Relaxed crystal structures

CoF3 (I4/mcm), relaxed in HSE06:
{"group": "I4/mcm", "cell": {"a": 5.371, "c": 7.655}, "sites": [["Co", "4d", 0, 0.5, 0], ["F", "4b", 0, 0.5, 0.25], ["F", "8h", 0.2422, 0.7422, 0]]}
